Relaxed structures: R-3m Ba2PCl(0001) on Pn-3m SiC2N4(111)

4 cells of Ba2PCl(0001) on 1 of SiC2N4(111), with [1-210] along [10-1]; the film is strained by +1.1% and +1.1% in the plane and −0.9% along its normal. The learned potential PET-MAD placed the film on the substrate, for up to three pairs of terminations. DFT then relaxed up to 6 Å on each side of the interface, with the rest of the substrate held and the rest of the film rigid, and the same atoms of each slab alone.

The interface (24 Ba, 20 C, 12 Cl, 40 N, 12 P and 10 Si atoms), relaxed in r2SCAN+rVV10:
118
Lattice="9.3895 0 0 -4.6948 8.1316 0 0 0 53.76" pbc="T T F"
N 8.855 0.623 7.212
C 9.133 0.301 8.332
N -1.082 3.932 8.397
N 6.016 3.112 8.523
C 7.15 3.517 8.489
N 1.472 5.182 8.588
Si -0.161 5.287 8.615
N -0.875 6.764 8.615
N 3.306 3.602 8.738
C 2.371 4.34 8.689
C -0.584 7.964 8.733
N 4.302 0.99 8.835
Si 4.575 2.593 9.299
N -4.641 8.079 9.499
N 4.727 2.706 10.937
Si -4.692 8.13 11.123
N 0.006 1.569 11.794
N -3.329 7.33 11.763
N 3.333 7.343 11.769
C 0 2.711 12.154
C 4.695 2.711 12.154
C -2.347 6.776 12.154
C 2.347 6.776 12.154
N 0 3.844 12.554
N -1.366 6.21 12.554
N 1.366 6.21 12.554
Si 0 5.421 13.112
N 4.695 2.711 13.356
N 0 5.421 14.785
Si 4.695 2.711 15.029
N 3.329 1.922 15.586
N 6.061 1.922 15.586
N 4.695 4.288 15.586
C 2.347 1.355 15.987
C 7.042 1.355 15.987
C 0 5.421 15.987
C 4.695 5.421 15.987
N 1.366 0.789 16.388
N 8.024 0.789 16.388
N 4.695 6.554 16.388
Si 0 0 16.945
N 0 5.421 17.189
N 0 0 18.618
Si 0 5.421 18.862
N -1.366 4.632 19.42
N 1.366 4.632 19.42
N 0 6.998 19.42
C 0 0 19.82
C 4.695 0 19.82
C -2.347 4.066 19.82
C 2.347 4.066 19.82
N 3.327 3.489 20.205
N 6.059 3.502 20.216
N 4.685 1.123 20.251
Si 4.697 2.715 20.839
N 4.682 8.127 21.034
N -2.459 6.842 22.124
N -0.37 5.641 22.177
C -1.423 6.246 22.189
Si -3.902 7.676 22.431
N 4.721 2.812 22.49
N 2.321 5.666 22.95
N 0.927 3.304 22.999
Si 0.814 4.963 23.133
C 3.391 6.174 23.15
C 1.033 2.119 23.167
N 1.161 0.927 23.362
N 4.482 6.662 23.38
C 4.313 2.58 23.634
Cl 7.365 1.352 24.698
N 3.96 2.401 24.77
Cl 0.22 5.387 25.09
Ba 0.155 0.022 26.448
Ba 4.955 0.253 26.447
Ba 7.156 3.854 26.571
Ba 2.677 3.925 26.667
P -2.106 6.751 28.04
P 0.227 2.659 28.202
P 2.609 6.771 28.16
P 4.941 2.685 28.469
Ba 0.226 5.428 29.78
Ba 2.56 1.268 29.9
Ba 7.302 1.289 29.943
Ba 4.955 5.452 29.886
Cl -2.104 4.035 31.897
Cl 2.591 4.035 31.897
Cl -4.451 8.101 31.897
Cl 0.244 8.101 31.897
Ba 0.244 2.68 33.918
Ba 4.939 2.68 33.918
Ba -2.103 6.746 33.918
Ba 2.591 6.746 33.918
P 2.591 1.325 35.586
P 7.286 1.325 35.586
P 0.244 5.391 35.586
P 4.939 5.391 35.586
Ba -2.103 4.036 37.254
Ba 2.591 4.036 37.254
Ba -4.451 8.101 37.254
Ba 0.244 8.101 37.254
Cl 0.244 2.68 39.275
Cl 4.939 2.68 39.275
Cl -2.103 6.746 39.275
Cl 2.591 6.746 39.275
Ba 2.642 1.295 41.33
Ba 4.989 5.361 41.33
Ba 7.241 1.349 41.364
Ba 0.199 5.414 41.364
P 2.586 4.036 42.938
P -4.457 8.102 42.938
P -2.091 4.027 43.062
P 0.256 8.093 43.062
Ba 0.356 2.614 44.602
Ba 2.704 6.68 44.602
Ba 4.822 2.748 44.757
Ba -2.221 6.814 44.757
Cl 2.523 1.366 46.446
Cl 4.871 5.431 46.446

The slab of Pn-3m SiC2N4(111) alone (20 C, 40 N and 10 Si atoms), relaxed in r2SCAN+rVV10:
70
Lattice="9.3895 0 0 -4.6948 8.1316 0 0 0 30.24" pbc="T T F"
N 8.855 0.623 6.773
C 9.133 0.301 7.893
N -1.082 3.932 7.958
N 6.016 3.112 8.085
C 7.15 3.517 8.051
N 1.472 5.182 8.149
Si -0.161 5.287 8.176
N -0.875 6.764 8.176
N 3.306 3.602 8.3
C 2.371 4.34 8.25
C -0.584 7.964 8.294
N 4.302 0.99 8.396
Si 4.575 2.593 8.86
N -4.641 8.079 9.061
N 4.727 2.706 10.498
Si -4.692 8.13 10.685
N -3.329 7.33 11.325
N 3.333 7.343 11.331
N 0.006 1.569 11.355
C 0 2.711 11.715
C 4.695 2.711 11.715
C -2.347 6.776 11.715
C 2.347 6.776 11.715
N 0 3.844 12.116
N -1.366 6.21 12.116
N 1.366 6.21 12.116
Si 0 5.421 12.673
N 4.695 2.711 12.917
N 0 5.421 14.346
Si 4.695 2.711 14.59
N 3.329 1.922 15.148
N 6.061 1.922 15.148
N 4.695 4.288 15.148
C 2.347 1.355 15.548
C 7.042 1.355 15.548
C 0 5.421 15.548
C 4.695 5.421 15.548
N 1.366 0.789 15.949
N 8.024 0.789 15.949
N 4.695 6.554 15.949
Si 0 0 16.506
N 0 5.421 16.75
N 0 0 18.18
Si 0 5.421 18.423
N -1.366 4.632 18.981
N 1.366 4.632 18.981
N 0 6.998 18.981
C 0 0 19.381
C 4.695 0 19.381
C -2.347 4.066 19.381
C 2.347 4.066 19.381
N 6.056 3.444 19.654
N 3.328 3.456 19.702
N 4.686 1.095 19.876
Si 4.704 2.723 20.399
N 4.704 8.062 20.586
N 4.756 2.887 22.053
Si -0.131 0.334 22.18
N -0.405 2.009 22.325
C -0.535 3.182 22.343
N -0.74 4.388 22.383
C 4.91 4.104 22.461
Si -0.192 5.893 22.608
N 5.062 5.215 22.839
N 1.409 6.146 22.758
C 2.323 6.96 22.812
N -1.223 7.12 22.848
C -2.349 7.589 22.903
N 3.215 7.738 22.906
N 1.316 0.044 23.015

The strained slab of R-3m Ba2PCl(0001) alone (24 Ba, 12 Cl and 12 P atoms), relaxed in r2SCAN+rVV10:
48
Lattice="9.3895 0 0 -4.6948 8.1316 0 0 0 35.84" pbc="T T F"
Cl 7.354 1.276 7.108
Cl 0.312 5.342 7.108
Ba -1.984 3.957 8.766
Ba 0.363 8.023 8.766
Ba 0.138 0.021 8.928
Ba 2.485 4.087 8.928
P 4.927 2.677 10.462
P -2.115 6.743 10.462
P 0.252 2.666 10.594
P 2.599 6.732 10.594
Ba 2.631 1.292 12.174
Ba 7.246 1.338 12.219
Ba 0.204 5.404 12.219
Ba 4.979 5.358 12.174
Cl -2.104 4.029 14.231
Cl 2.591 4.029 14.231
Cl -4.451 8.095 14.231
Cl 0.244 8.095 14.231
Ba 0.244 2.674 16.253
Ba 4.939 2.674 16.253
Ba -2.103 6.74 16.253
Ba 2.591 6.74 16.253
P 2.591 1.319 17.921
P 7.286 1.319 17.921
P 0.244 5.384 17.921
P 4.939 5.384 17.921
Ba -2.103 4.029 19.588
Ba 2.591 4.029 19.588
Ba -4.451 8.095 19.588
Ba 0.244 8.095 19.588
Cl 0.244 2.674 21.609
Cl 4.939 2.674 21.609
Cl -2.104 6.74 21.609
Cl 2.591 6.74 21.609
Ba 2.642 1.289 23.665
Ba 7.241 1.342 23.698
Ba 0.199 5.408 23.698
Ba 4.989 5.355 23.665
P 2.586 4.03 25.272
P -4.457 8.096 25.272
P -2.091 4.021 25.396
P 0.256 8.086 25.396
Ba 0.356 2.608 26.937
Ba 2.704 6.674 26.937
Ba 4.821 2.742 27.092
Ba -2.221 6.808 27.092
Cl 2.523 1.359 28.781
Cl 4.871 5.425 28.781
